Relaxed structures from a DFT study of Al on Zr's site next to interstitial H in ZrO2 (P21/c)

They can include metastable forms, forms that only their symmetry keeps from distorting, and reference structures, such as a clean host or a free molecule. Many lattices were held, and may come from another functional. Learned potentials proposed many of the starting structures, and made any amorphous part.

A supercell with the defect (1 Al, 1 H, 48 O and 23 Zr atoms), relaxed in r2SCAN:
73
Lattice="-6.0151 5.2249 5.2704 -6.0151 -5.2249 5.2704 3.43 0 10.5114" pbc="T T T"
Al -1.752 0.024 3.395
O -3.407 0.916 3.407
Zr -4.716 -2.857 4.138
Zr -4.655 2.358 4.152
O -2.888 -1.454 4.446
H -3.409 -0.707 4.783
O -1.084 1.047 4.983
O -5.745 -1.261 5.383
O -5.778 3.951 5.435
O -0.503 -1.488 5.601
O -3.889 -3.489 5.997
O -3.9 1.682 6.034
Zr -2.153 -2.393 6.436
Zr -2.206 2.809 6.355
Zr 0.022 0.16 6.739
Zr -5.138 0.246 6.831
O -3.41 -0.895 7.086
O -6.726 -3.88 7.731
O -1.524 1.33 7.717
O -6.689 1.403 7.798
O -6.223 -1.338 8.021
O -1.098 -1.335 8.084
O -6.312 4.02 8.146
O -4.309 -4.293 8.635
O -4.362 0.927 8.687
O 0.81 0.879 8.669
O -9.465 0.962 8.689
Zr -7.778 -0.223 9.016
Zr -2.675 -0.215 9.013
Zr 2.515 -0.239 8.987
Zr -5.578 -2.894 9.416
Zr -5.595 2.464 9.452
O -8.983 -1.704 9.733
O -3.852 -1.724 9.735
O -3.834 3.528 9.737
O -7.131 1.236 10.42
O -1.95 1.275 10.375
O -6.644 -1.328 10.652
O -1.51 -1.274 10.67
O -4.809 -3.532 11.303
O -4.726 1.657 11.31
O 0.369 1.748 11.296
Zr -3.084 -2.398 11.618
Zr -3.054 2.826 11.619
Zr -5.957 0.208 12.046
Zr -0.814 0.225 12.034
Zr -11.113 0.231 12.057
O 0.933 -0.799 12.34
O -9.423 -0.934 12.369
O -4.258 -0.913 12.37
O -4.233 4.317 12.369
O -2.395 -3.885 13.034
O -2.369 1.334 13.034
O -7.528 1.336 13.051
O -7.077 -1.346 13.277
O -1.906 -1.343 13.28
O -1.897 3.884 13.287
O -5.204 0.894 13.959
Zr -8.634 -0.233 14.266
Zr -3.482 -0.208 14.264
Zr -6.39 -2.851 14.653
Zr -6.402 2.394 14.708
O -4.669 -1.72 14.972
O -4.688 3.506 15.004
O -2.81 -3.945 15.637
O -7.982 1.262 15.675
O -2.826 1.274 15.674
O -7.496 -1.269 15.907
O -5.655 1.755 16.61
Zr -3.933 -2.367 16.869
Zr -3.937 2.885 16.934
Zr -6.841 0.224 17.309
O -5.111 -0.861 17.606

A supercell with the defect (1 Al, 1 H, 48 O and 23 Zr atoms), relaxed in HSE06:
73
Lattice="-6.0151 5.2249 5.2704 -6.0151 -5.2249 5.2704 3.43 0 10.5114" pbc="T T T"
Al -1.743 0.032 3.382
O -3.398 0.928 3.393
Zr -4.714 -2.863 4.139
Zr -4.647 2.356 4.153
O -2.904 -1.463 4.463
H -3.403 -0.702 4.79
O -1.062 1.044 4.972
O -5.761 -1.264 5.391
O -5.791 3.952 5.441
O -0.51 -1.497 5.614
O -3.882 -3.503 5.984
O -3.89 1.671 6.02
Zr -2.156 -2.394 6.438
Zr -2.214 2.819 6.362
Zr 0.027 0.161 6.738
Zr -5.134 0.25 6.832
O -3.418 -0.907 7.101
O -6.709 -3.874 7.718
O -1.51 1.332 7.706
O -6.678 1.404 7.791
O -6.235 -1.333 8.03
O -1.112 -1.338 8.092
O -6.313 4.018 8.144
O -4.302 -4.279 8.62
O -4.351 0.942 8.667
O 0.818 0.894 8.65
O -9.46 0.97 8.675
Zr -7.782 -0.224 9.017
Zr -2.681 -0.217 9.01
Zr 2.51 -0.242 8.983
Zr -5.573 -2.896 9.419
Zr -5.592 2.463 9.457
O -8.992 -1.689 9.754
O -3.86 -1.707 9.753
O -3.844 3.544 9.756
O -7.117 1.232 10.414
O -1.939 1.275 10.366
O -6.656 -1.332 10.662
O -1.52 -1.275 10.679
O -4.796 -3.548 11.285
O -4.716 1.642 11.291
O 0.378 1.733 11.279
Zr -3.088 -2.395 11.618
Zr -3.057 2.828 11.617
Zr -5.951 0.211 12.047
Zr -0.811 0.225 12.034
Zr -11.109 0.232 12.056
O -9.432 -0.943 12.388
O -4.268 -0.929 12.389
O 0.926 -0.812 12.35
O -4.243 4.3 12.386
O -2.384 -3.886 13.026
O -7.517 1.334 13.045
O -2.356 1.333 13.027
O -7.091 -1.344 13.289
O -1.918 -1.343 13.29
O -1.91 3.884 13.294
O -5.192 0.91 13.941
Zr -8.64 -0.232 14.269
Zr -3.484 -0.21 14.264
Zr -6.386 -2.853 14.653
Zr -6.399 2.391 14.711
O -4.681 -1.703 14.99
O -4.7 3.522 15.02
O -2.8 -3.947 15.628
O -7.97 1.264 15.669
O -2.809 1.273 15.665
O -7.509 -1.268 15.917
O -5.644 1.739 16.594
Zr -3.939 -2.363 16.867
Zr -3.94 2.887 16.931
Zr -6.837 0.226 17.313
O -5.123 -0.878 17.626

A supercell with the defect (1 Al, 1 H, 48 O and 23 Zr atoms), relaxed in PBEsol:
73
Lattice="-6.0151 5.2249 5.2704 -6.0151 -5.2249 5.2704 3.43 0 10.5114" pbc="T T T"
Al -1.75 0.014 3.397
O -3.417 0.907 3.413
Zr -4.72 -2.867 4.139
Zr -4.659 2.35 4.157
O -2.901 -1.464 4.452
H -3.437 -0.697 4.764
O -1.078 1.059 4.993
O -5.748 -1.261 5.383
O -5.778 3.952 5.434
O -0.507 -1.478 5.595
O -3.886 -3.49 5.997
O -3.897 1.684 6.038
Zr -2.149 -2.384 6.435
Zr -2.202 2.817 6.355
Zr 0.023 0.17 6.741
Zr -5.138 0.251 6.833
O -3.411 -0.895 7.09
O -6.72 -3.874 7.732
O -1.52 1.332 7.72
O -6.687 1.402 7.799
O -6.225 -1.337 8.021
O -1.098 -1.338 8.083
O -6.308 4.012 8.137
O -4.308 -4.294 8.636
O -4.358 0.927 8.687
O 0.814 0.88 8.668
O -9.465 0.957 8.689
Zr -7.776 -0.23 9.017
Zr -2.672 -0.222 9.011
Zr 2.519 -0.247 8.986
Zr -5.578 -2.895 9.417
Zr -5.595 2.456 9.453
O -8.984 -1.707 9.735
O -3.853 -1.722 9.738
O -3.835 3.527 9.739
O -7.128 1.238 10.421
O -1.949 1.274 10.375
O -6.645 -1.321 10.652
O -1.511 -1.273 10.667
O -4.803 -3.531 11.302
O -4.726 1.661 11.309
O 0.37 1.747 11.298
Zr -3.081 -2.392 11.618
Zr -3.052 2.833 11.619
Zr -5.958 0.216 12.049
Zr -0.821 0.23 12.031
Zr -11.111 0.239 12.057
O 0.925 -0.804 12.335
O -9.422 -0.931 12.371
O -4.261 -0.913 12.374
O -4.236 4.316 12.371
O -2.395 -3.887 13.033
O -2.369 1.334 13.035
O -7.524 1.337 13.053
O -7.078 -1.348 13.278
O -1.91 -1.348 13.278
O -1.9 3.88 13.287
O -5.199 0.894 13.957
Zr -8.63 -0.24 14.267
Zr -3.478 -0.216 14.263
Zr -6.392 -2.858 14.655
Zr -6.402 2.387 14.709
O -4.673 -1.72 14.975
O -4.689 3.504 15.005
O -2.809 -3.949 15.638
O -7.978 1.262 15.676
O -2.822 1.271 15.676
O -7.498 -1.267 15.908
O -5.651 1.752 16.608
Zr -3.933 -2.358 16.869
Zr -3.932 2.89 16.932
Zr -6.844 0.231 17.31
O -5.115 -0.863 17.612

A supercell with the defect (1 Al, 1 H, 48 O and 23 Zr atoms), relaxed in RPBE:
73
Lattice="-6.0151 5.2249 5.2704 -6.0151 -5.2249 5.2704 3.43 0 10.5114" pbc="T T T"
Al -1.753 0.014 3.402
O -3.422 0.898 3.428
Zr -4.722 -2.865 4.138
Zr -4.659 2.356 4.155
O -2.887 -1.468 4.428
H -3.423 -0.718 4.755
O -1.101 1.06 5.002
O -5.733 -1.259 5.38
O -5.765 3.951 5.43
O -0.506 -1.468 5.583
O -3.899 -3.476 6.015
O -3.911 1.705 6.058
Zr -2.193 2.806 6.348
Zr -2.151 -2.387 6.434
Zr 0.018 0.165 6.743
Zr -5.139 0.248 6.831
O -3.401 -0.88 7.071
O -6.733 -3.875 7.741
O -1.536 1.33 7.727
O -6.699 1.406 7.803
O -6.21 -1.341 8.018
O -1.085 -1.338 8.079
O -6.304 4.016 8.141
O -4.318 -4.312 8.658
O -9.473 0.947 8.708
O -4.376 0.906 8.712
O 0.794 0.853 8.699
Zr -7.772 -0.225 9.014
Zr -2.673 -0.218 9.014
Zr 2.518 -0.244 8.988
Zr -5.58 -2.894 9.418
Zr -5.597 2.461 9.452
O -8.967 -1.724 9.706
O -3.84 -1.743 9.716
O -3.823 3.508 9.715
O -7.145 1.241 10.425
O -1.963 1.273 10.382
O -6.63 -1.315 10.645
O -1.499 -1.271 10.663
O -4.825 -3.508 11.33
O -4.739 1.68 11.336
O 0.352 1.774 11.324
Zr -3.082 -2.393 11.62
Zr -3.05 2.831 11.62
Zr -5.962 0.213 12.047
Zr -0.821 0.228 12.033
Zr -11.111 0.232 12.059
O -9.407 -0.918 12.345
O -4.244 -0.889 12.348
O 0.941 -0.783 12.311
O -4.219 4.342 12.345
O -2.41 -3.885 13.04
O -2.384 1.338 13.042
O -7.539 1.339 13.056
O -7.062 -1.353 13.269
O -1.895 -1.347 13.274
O -1.883 3.882 13.282
O -5.222 0.866 13.988
Zr -8.63 -0.24 14.263
Zr -3.479 -0.211 14.266
Zr -6.393 -2.854 14.656
Zr -6.408 2.389 14.709
O -4.651 -1.75 14.946
O -4.671 3.476 14.976
O -2.822 -3.951 15.645
O -7.995 1.258 15.681
O -2.839 1.271 15.682
O -7.482 -1.267 15.9
O -5.671 1.779 16.634
Zr -3.93 -2.365 16.871
Zr -3.933 2.885 16.931
Zr -6.844 0.227 17.308
O -5.093 -0.834 17.579
